Relaxed structures from a DFT study of the etch step HBr(g) → Br (on 1 Ga) + H (on 1 As) (HBr splitting its H-Br bond, starting over Ga and As) on bare GaAs(110)

They can include metastable forms, forms that only their symmetry keeps from distorting, and reference structures, such as a clean host or a free molecule. Many lattices were held, and may come from another functional. Learned potentials proposed many of the starting structures, and made any amorphous part.

A slab (30 As, 1 Br, 30 Ga and 1 H atoms), relaxed in r2SCAN+rVV10 with the first 24 atoms held:
62
Lattice="11.9803 0 0 0 11.2952 0 0 0 25" pbc="T T F"
As 1.997 1.584 6
As 5.99 1.583 6.001
As 9.984 1.584 6
As 1.997 7.231 6
As 5.99 7.231 6
As 9.984 7.231 6
Ga 0 0.397 6.671
Ga 3.993 0.396 6.671
Ga 7.987 0.396 6.671
Ga 0 6.044 6.671
Ga 3.993 6.044 6.671
Ga 7.987 6.044 6.671
Ga 1.996 2.787 8.159
Ga 5.99 2.787 8.159
Ga 9.984 2.787 8.159
As 0 4.211 8.239
As 3.993 4.21 8.239
As 7.987 4.21 8.239
Ga 1.997 8.434 8.158
Ga 5.99 8.434 8.159
Ga 9.984 8.434 8.158
As 0 9.858 8.238
As 3.993 9.858 8.238
As 7.987 9.858 8.238
Ga 3.994 0 10.237
As 1.997 1.436 10.235
As 5.992 1.435 10.239
As 9.987 1.435 10.237
Ga 3.994 5.647 10.236
Ga 7.986 5.648 10.235
Ga 11.977 5.651 10.234
As 1.996 7.082 10.235
As 5.99 7.084 10.237
As 9.982 7.086 10.236
Ga 0.003 11.292 10.239
Ga 7.989 11.294 10.238
As 0 4.222 12.23
As 3.994 4.205 12.229
As 7.987 4.208 12.228
As 0.004 9.862 12.242
As 3.994 9.865 12.229
As 7.987 9.86 12.237
Ga 1.99 2.791 12.307
Ga 5.99 2.781 12.319
Ga 9.986 2.792 12.309
Ga 2.006 8.439 12.306
Ga 5.987 8.436 12.313
Ga 9.986 8.44 12.311
Ga 7.986 0.4 13.807
Ga 11.979 0.411 13.806
Ga 4.013 6.035 13.798
Ga 8.004 6.038 13.796
Ga 0.002 6.053 13.805
Ga 3.974 0.333 13.888
As 1.987 1.61 14.458
As 5.984 1.579 14.472
As 9.979 1.597 14.475
As 2.015 7.227 14.466
As 6.008 7.223 14.471
As 9.989 7.243 14.479
Br 3.815 9.983 16.316
H 4.436 11.078 16.995

A slab (30 As, 1 Br, 30 Ga and 1 H atoms), relaxed in r2SCAN+rVV10 with the first 24 atoms held:
62
Lattice="11.9803 0 0 0 11.2952 0 0 0 25" pbc="T T F"
As 1.997 1.584 6
As 5.99 1.583 6.001
As 9.984 1.584 6
As 1.997 7.231 6
As 5.99 7.231 6
As 9.984 7.231 6
Ga 0 0.397 6.671
Ga 3.993 0.396 6.671
Ga 7.987 0.396 6.671
Ga 0 6.044 6.671
Ga 3.993 6.044 6.671
Ga 7.987 6.044 6.671
Ga 1.996 2.787 8.159
Ga 5.99 2.787 8.159
Ga 9.984 2.787 8.159
As 0 4.211 8.239
As 3.993 4.21 8.239
As 7.987 4.21 8.239
Ga 1.997 8.434 8.158
Ga 5.99 8.434 8.159
Ga 9.984 8.434 8.158
As 0 9.858 8.238
As 3.993 9.858 8.238
As 7.987 9.858 8.238
As 1.996 1.429 10.23
As 5.981 1.411 10.207
As 9.989 1.425 10.234
Ga 0 5.641 10.24
Ga 3.984 5.658 10.233
Ga 7.988 5.66 10.231
As 1.987 7.089 10.238
As 5.986 7.094 10.248
As 9.992 7.085 10.231
Ga 0.006 11.283 10.247
Ga 7.995 11.293 10.232
Ga 3.975 11.274 10.26
Ga 5.982 2.861 12.181
As 0.009 4.197 12.226
As 3.966 4.223 12.233
As 8.002 4.218 12.225
As 7.989 9.829 12.213
Ga 1.999 2.747 12.318
Ga 9.989 2.786 12.295
Ga 2.013 8.434 12.321
Ga 5.947 8.435 12.345
Ga 10.004 8.427 12.309
As 0.01 9.87 12.26
As 3.979 9.894 12.272
Ga 8.161 0.318 13.799
Ga 0.029 0.412 13.84
Ga 11.978 6.032 13.794
Ga 3.981 6.061 13.81
Ga 7.98 6.051 13.796
As 5.963 1.319 14.101
Ga 3.793 0.045 14.247
As 1.98 1.642 14.499
As 10.016 1.624 14.504
As 1.976 7.23 14.483
As 5.992 7.224 14.497
As 9.983 7.228 14.469
H 6.118 2.255 15.277
Br 4.014 10.093 16.211

A slab (30 As, 1 Br, 30 Ga and 1 H atoms), relaxed in r2SCAN+rVV10 with the first 24 atoms held:
62
Lattice="11.9803 0 0 0 11.2952 0 0 0 25" pbc="T T F"
As 1.997 1.584 6
As 5.99 1.583 6.001
As 9.984 1.584 6
As 1.997 7.231 6
As 5.99 7.231 6
As 9.984 7.231 6
Ga 0 0.397 6.671
Ga 3.993 0.396 6.671
Ga 7.987 0.396 6.671
Ga 0 6.044 6.671
Ga 3.993 6.044 6.671
Ga 7.987 6.044 6.671
Ga 1.996 2.787 8.159
Ga 5.99 2.787 8.159
Ga 9.984 2.787 8.159
As 0 4.211 8.239
As 3.993 4.21 8.239
As 7.987 4.21 8.239
Ga 1.997 8.434 8.158
Ga 5.99 8.434 8.159
Ga 9.984 8.434 8.158
As 0 9.858 8.238
As 3.993 9.858 8.238
As 7.987 9.858 8.238
As 2 1.437 10.237
As 5.996 1.426 10.227
As 9.975 1.422 10.23
Ga 7.983 5.645 10.239
Ga 4.009 5.652 10.228
Ga 11.964 5.658 10.224
As 1.997 7.071 10.214
As 5.994 7.091 10.244
As 9.974 7.092 10.241
Ga 0.001 11.294 10.248
Ga 3.999 11.29 10.25
Ga 7.983 11.275 10.252
As 4.009 4.173 12.196
As 7.973 4.198 12.221
As 11.974 4.178 12.182
Ga 2.028 8.544 12.178
Ga 2.003 2.744 12.344
Ga 5.995 2.72 12.334
Ga 9.963 2.768 12.303
Ga 5.956 8.457 12.315
Ga 9.976 8.453 12.311
As 4.008 9.938 12.275
As 7.973 9.871 12.283
As 11.97 9.888 12.278
Ga 4.21 5.929 13.804
Ga 11.768 5.929 13.786
Ga 7.974 6.015 13.8
Ga 7.946 0.433 13.864
Ga 0.015 0.455 13.856
As 1.996 6.948 14.106
Ga 3.965 0.172 14.222
As 2 1.633 14.494
As 5.956 1.605 14.498
As 9.969 1.615 14.482
As 6.036 7.267 14.524
As 9.939 7.254 14.511
H 2.015 7.899 15.277
Br 3.86 9.976 16.072
